Relaxed crystal structures

SrAgBi (P63mc), relaxed in r2SCAN:
{"group": "P6_3mc", "cell": {"a": 4.9, "c": 8.716}, "sites": [["Sr", "2a", 0, 0, 0.25], ["Ag", "2b", "1/3", "2/3", 0.0108], ["Bi", "2b", "1/3", "2/3", 0.4932]]}

SrAgPb (P63/mmc), relaxed in r2SCAN:
{"group": "P6_3/mmc", "cell": {"a": 5.012, "c": 7.929}, "sites": [["Sr", "2a", 0, 0, 0], ["Ag", "2c", "1/3", "2/3", 0.25], ["Pb", "2d", "1/3", "2/3", 0.75]]}

SrAgPb (P-6m2), relaxed in r2SCAN:
{"group": "P-6m2", "cell": {"a": 5.031, "c": 7.852}, "sites": [["Sr", "1a", 0, 0, 0], ["Sr", "1b", 0, 0, 0.5], ["Ag", "2h", "1/3", "2/3", 0.2517], ["Pb", "2i", "2/3", "1/3", 0.2344]]}

SrAgGe (Imm2), relaxed in r2SCAN:
{"group": "Imm2", "cell": {"a": 4.735, "b": 7.442, "c": 8.131}, "sites": [["Sr", "2a", 0, 0, 0.54], ["Sr", "2b", 0, 0.5, 0.47], ["Ge", "4d", 0, 0.1867, 0.1735], ["Ag", "4d", 0, 0.2855, 0.8403]]}

KAgBi (P-6m2), relaxed in r2SCAN:
{"group": "P-6m2", "cell": {"a": 5.144, "c": 3.825}, "sites": [["K", "1b", 0, 0, 0.5], ["Ag", "1e", "2/3", "1/3", 0], ["Bi", "1c", "1/3", "2/3", 0]]}

KAgBi (P63/mmc), relaxed in r2SCAN:
{"group": "P6_3/mmc", "cell": {"a": 4.827, "c": 10.297}, "sites": [["K", "2a", 0, 0, 0], ["Ag", "2c", "1/3", "2/3", 0.25], ["Bi", "2d", "1/3", "2/3", 0.75]]}

SrAgSn (P-6m2), relaxed in r2SCAN:
{"group": "P-6m2", "cell": {"a": 4.92, "c": 3.962}, "sites": [["Sr", "1b", 0, 0, 0.5], ["Ag", "1e", "2/3", "1/3", 0], ["Sn", "1c", "1/3", "2/3", 0]]}
